Relaxed structures from a DFT study of gaseous SnMe2(OMe)2; name: dimethoxodimethyltin

They can include metastable forms and fragments. An ion may have rearranged or come apart. Learned potentials proposed many of the starting structures.

The neutral form of SnMe2(OMe)2 (4 C, 12 H, 2 O and 1 Sn atoms, singlet), relaxed in ωB97X-D3(BJ):
19
pbc="F F F"
Sn -0.041 0.332 -0.522
C -1.733 0.085 -1.76
H -2.448 -0.584 -1.261
H -1.445 -0.352 -2.727
H -2.221 1.054 -1.934
C 1.515 1.669 -1.023
H 1.912 1.433 -2.021
H 2.326 1.567 -0.289
H 1.15 2.706 -1.016
C 0.11 -2.483 0.217
O 0.873 -1.389 -0.249
H -0.35 -2.284 1.203
H -0.703 -2.759 -0.484
H 0.771 -3.361 0.321
C 0.09 0.874 2.337
O -0.794 0.779 1.24
H 0.845 1.674 2.202
H 0.633 -0.073 2.521
H -0.49 1.114 3.244

The cation of SnMe2(OMe)2 (4 C, 12 H, 2 O and 1 Sn atoms, charge +1, doublet), relaxed in ωB97X-D3(BJ):
19
pbc="F F F"
Sn -0.089 0.504 -0.689
C -1.79 0.556 -1.904
H -2.66 0.271 -1.296
H -1.672 -0.132 -2.753
H -1.931 1.578 -2.282
C 1.938 0.869 -1.073
H 2.233 0.395 -2.019
H 2.54 0.467 -0.247
H 2.1 1.955 -1.144
C -0.46 -2.377 0.615
O 0.017 -1.712 -0.485
H 0.355 -3.052 0.969
H -0.857 -1.722 1.404
H -1.213 -3.114 0.244
C 0.342 1.114 2.164
O -0.608 0.785 1.147
H 0.919 2.02 1.91
H 1.048 0.285 2.347
H -0.213 1.31 3.092

The anion of SnMe2(OMe)2 (4 C, 12 H, 2 O and 1 Sn atoms, charge -1, doublet), relaxed in ωB97X-D3(BJ):
19
pbc="F F F"
Sn 0.464 0.044 0.264
C -1.192 0.355 -1.117
H -2.002 -0.379 -0.983
H -0.811 0.272 -2.148
H -1.603 1.365 -0.956
C 1.938 1.552 -0.177
H 2.312 1.406 -1.203
H 2.789 1.491 0.519
H 1.479 2.548 -0.079
C 0.841 -2.58 -1.22
O 1.473 -1.371 -0.98
H 0.719 -3.206 -0.304
H -0.18 -2.468 -1.656
H 1.425 -3.193 -1.943
C -1.548 0.82 2.402
O -0.367 1.251 1.82
H -1.442 -0.138 2.965
H -2.371 0.657 1.666
H -1.925 1.572 3.131
